Relaxed structures: Hg0.3125Mg0.6875S0.875Te0.125/CdS0.9375Te0.0625 on InP(001)

Each layer is strained to the substrate's lattice, and an alloy is one quasirandom cell.

A superlattice of the two layers (Cd24Hg9Mg15S44Te4), relaxed in r2SCAN:
96
Lattice="8.3226 0 0 0 8.3226 0 0 0 34.9183" pbc="T T T"
Mg 4.18 0.031 0.639
Mg 4.214 4.128 0.621
Mg 8.268 4.173 0.724
Hg 8.251 8.317 0.754
S 2.111 4.111 1.866
S 2.168 0.065 2.024
S 6.205 4.045 2.052
S 6.104 0.101 2.151
Hg 2.152 6.191 3.313
Hg 2.123 2.165 3.536
Hg 6.111 6.208 3.478
Mg 6.228 2.106 3.586
S 8.289 2.149 4.995
S 4.213 2.176 5.012
S 4.082 6.121 5.041
Te 0.037 6.213 5.072
Mg 0.267 0.227 6.432
Hg 4.143 8.286 6.387
Mg 4.134 4.137 6.492
Mg 8.315 3.969 6.642
S 2.101 4.128 7.913
S 6.192 4.144 7.903
S 2.081 0.031 8.02
Te 6.364 0.022 8.008
Mg 2.114 2.112 9.328
Mg 2.081 6.21 9.28
Mg 6.228 6.036 9.445
Mg 6.212 2.293 9.48
S 4.127 2.127 10.718
S 0.037 2.232 10.66
S 0.031 6.109 10.681
S 4.123 6.192 10.713
Mg 4.174 0.009 11.965
Hg 8.277 0.012 11.982
Mg 4.13 4.146 12.095
Mg 0.023 4.161 12.168
S 2.158 0.06 13.351
S 6.138 0.097 13.42
S 6.212 4.045 13.399
S 2.104 4.115 13.427
Hg 6.144 6.227 14.776
Hg 2.195 6.284 14.767
Mg 6.225 2.078 14.9
Hg 2.086 2.053 14.995
S 4.252 2.077 16.374
S 8.229 2.067 16.353
Te 0.009 6.247 16.45
S 4.165 6.236 16.421
Cd 4.171 0.002 17.859
Cd 4.165 4.147 17.858
Cd 8.307 3.983 18.033
Cd 8.298 0.173 18.058
S 2.125 0.032 19.399
S 6.181 0.022 19.439
S 2.122 4.122 19.394
S 6.189 4.133 19.421
Cd 2.085 6.237 20.832
Cd 2.147 2.078 20.905
Cd 6.163 2.084 20.917
Cd 6.229 6.234 20.869
S 8.32 2.082 22.261
S 0.005 6.237 22.311
S 4.146 6.238 22.35
S 4.151 2.083 22.437
Cd 8.319 0.03 23.743
Cd 8.319 4.128 23.752
Cd 4.154 4.192 23.869
Cd 4.155 8.29 23.861
S 2.032 0.039 25.263
S 6.28 0.038 25.262
S 2.033 4.123 25.272
S 6.279 4.124 25.271
Cd 1.921 6.245 26.656
Cd 6.391 6.245 26.662
Cd 2.07 2.078 26.81
Cd 6.245 2.078 26.814
S 4.155 2.074 28.283
S 8.322 2.08 28.3
S 8.321 6.245 28.305
Te 4.153 6.255 28.279
Cd 0.009 0.001 29.781
Cd 0.006 4.163 29.777
Cd 4.144 0.142 29.94
Cd 4.145 4.025 29.908
S 2.033 0.016 31.347
S 6.281 0.02 31.307
S 2.042 4.149 31.323
S 6.269 4.149 31.289
Cd 6.229 6.243 32.744
Cd 2.042 2.09 32.819
Cd 6.275 2.088 32.771
Cd 2.088 6.236 32.801
S 4.176 2.073 34.207
S 8.296 6.182 34.242
S 8.3 2.158 34.268
S 4.181 6.247 34.272
